Relaxed structures: R-3 BaSnF6(01-12) on Fm-3m ZrO2(110)

1 cell of BaSnF6(01-12) on 2 of ZrO2(110), with [01-1-1] along [001]; the film is strained by +4.1% and −1.8% in the plane and −1.1% along its normal. The learned potential PET-MAD placed the film on the substrate, for up to three pairs of terminations. DFT then relaxed up to 6 Å on each side of the interface, with the rest of the substrate held and the rest of the film rigid, and the same atoms of each slab alone.

The interface (6 Ba, 36 F, 44 O, 6 Sn and 22 Zr atoms), relaxed in r2SCAN+rVV10:
114
Lattice="0 5.0807 0 -7.1852 0 0 0 0 51.84" pbc="T T F"
O -5.389 1.227 6.649
O -1.796 1.227 6.649
O -5.389 3.863 6.649
O -1.797 3.863 6.649
Zr -7.184 5.079 6.913
Zr -3.592 5.079 6.913
Zr -5.387 2.539 8.303
Zr -1.795 2.539 8.303
O -7.184 1.272 8.486
O -3.592 1.272 8.486
O -7.184 3.796 8.485
O -3.591 3.796 8.485
O -5.388 1.271 10.28
O -1.796 1.271 10.28
O -5.389 3.819 10.28
O -1.796 3.819 10.28
Zr -3.593 0 10.353
Zr 0 0 10.353
O -3.593 1.27 12.068
O 0 1.27 12.068
Zr -5.389 2.54 12.068
Zr -1.796 2.54 12.068
O -3.593 3.811 12.068
O 0 3.811 12.068
Zr -3.593 0 13.865
Zr 0 0 13.865
O -5.389 1.27 13.865
O -1.796 1.27 13.865
O -5.389 3.811 13.865
O -1.796 3.811 13.865
O -3.593 1.27 15.661
O 0 1.27 15.661
Zr -5.389 2.54 15.661
Zr -1.796 2.54 15.661
O -3.593 3.811 15.661
O 0 3.811 15.661
Zr -3.593 0 17.457
Zr 0 0 17.457
O -5.389 1.27 17.457
O -1.796 1.27 17.457
O -5.389 3.811 17.457
O -1.796 3.811 17.457
O -3.593 1.27 19.253
O 0 1.27 19.253
Zr -5.389 2.54 19.253
Zr -1.796 2.54 19.253
O -3.593 3.811 19.253
O 0 3.811 19.253
O -1.777 1.096 20.881
Zr -3.57 0.006 21.038
O -5.364 3.74 20.956
Zr -0.035 5.063 21.035
O -5.431 1.195 21.136
O -1.825 3.693 21.195
O -3.45 1.39 22.74
Zr -5.417 2.529 22.777
O -0.184 1.45 22.879
O -6.93 4.028 22.935
O -3.845 3.932 23.003
Zr -1.848 2.672 23.069
O -5.329 1.333 24.405
O -1.759 4.083 24.462
Zr -3.617 0.167 24.588
Zr -0.069 0.249 24.604
O -1.952 1.429 24.885
O -5.564 4.114 25.263
F -6.954 1.874 26.273
F -3.386 4.824 26.586
F -0.444 4.499 26.795
Sn -5.861 3.449 27.072
F -4.334 2.253 27.197
Ba -1.959 1.617 27.666
F -5.421 4.827 28.437
F -6.674 2.566 28.681
F -1.979 4.246 29.064
F -3.959 2.546 29.971
F -1.364 1.9 30.393
Ba -6.002 0.912 30.75
Sn -2.459 3.495 30.813
F -3.515 0.025 31.289
F -0.95 4.47 31.649
F -5.626 3.551 32.13
F -2.869 2.821 32.603
F -0.338 1.867 33.067
F -4.983 1.275 33.426
Ba -2.452 0.326 33.933
Sn -6.042 2.867 33.934
F -7.105 4.457 34.441
F -4.564 3.87 34.802
F -2.033 2.915 35.266
F -6.462 2.186 35.739
F -3.93 1.231 36.203
F -1.391 0.639 36.562
Sn -2.45 2.231 37.07
Ba -6.045 4.771 37.069
F -3.512 3.821 37.577
F -0.971 3.234 37.937
F -5.626 2.279 38.401
F -2.869 1.55 38.874
F -0.338 0.595 39.338
F -4.977 5.071 39.72
Sn -6.041 1.589 40.185
Ba -2.46 4.157 40.288
F -7.137 3.163 40.697
F -4.587 2.616 41.034
F -2.104 1.681 41.706
F -6.388 0.925 42.014
F -3.893 4.969 42.553
F -1.316 4.498 42.895
Ba -6.067 3.548 43.227
Sn -2.466 0.955 43.525
F -3.849 2.325 43.882
F -0.845 1.89 44.183
F -2.884 0.054 45.167

The strained slab of R-3 BaSnF6(01-12) alone (6 Ba, 36 F and 6 Sn atoms), relaxed in r2SCAN+rVV10:
48
Lattice="0 5.0807 0 -7.1852 0 0 0 0 33.6" pbc="T T F"
F -5.625 4.991 7.161
F -0.464 3.166 8.145
F -4.664 2.724 8.445
Sn -6.034 4.098 8.803
Ba -2.433 1.507 9.087
F -7.176 0.558 9.433
F -4.608 0.086 9.771
F -2.124 4.123 10.268
F -6.395 3.371 10.617
F -3.909 2.437 11.268
F -1.364 1.896 11.595
Ba -6.036 0.911 12.014
Sn -2.458 3.471 12.104
F -3.51 5.073 12.575
F -0.961 4.465 12.911
F -5.611 3.524 13.425
F -2.854 2.795 13.898
F -0.323 1.84 14.362
F -4.968 1.248 14.721
Ba -2.437 0.299 15.228
Sn -6.027 2.84 15.229
F -7.09 4.43 15.736
F -4.548 3.843 16.096
F -2.018 2.888 16.56
F -6.447 2.159 17.033
F -3.915 1.204 17.497
F -1.375 0.613 17.856
Sn -2.435 2.204 18.364
Ba -6.029 4.744 18.363
F -3.497 3.794 18.871
F -0.956 3.207 19.232
F -5.611 2.252 19.695
F -2.854 1.523 20.168
F -0.323 0.569 20.633
F -4.962 5.044 21.015
Sn -6.026 1.562 21.48
Ba -2.445 4.13 21.582
F -7.122 3.136 21.992
F -4.572 2.59 22.329
F -2.089 1.654 23
F -6.373 0.898 23.309
F -3.878 4.942 23.847
F -1.301 4.472 24.19
Ba -6.052 3.522 24.521
Sn -2.451 0.928 24.819
F -3.834 2.298 25.177
F -0.83 1.863 25.478
F -2.868 0.027 26.462
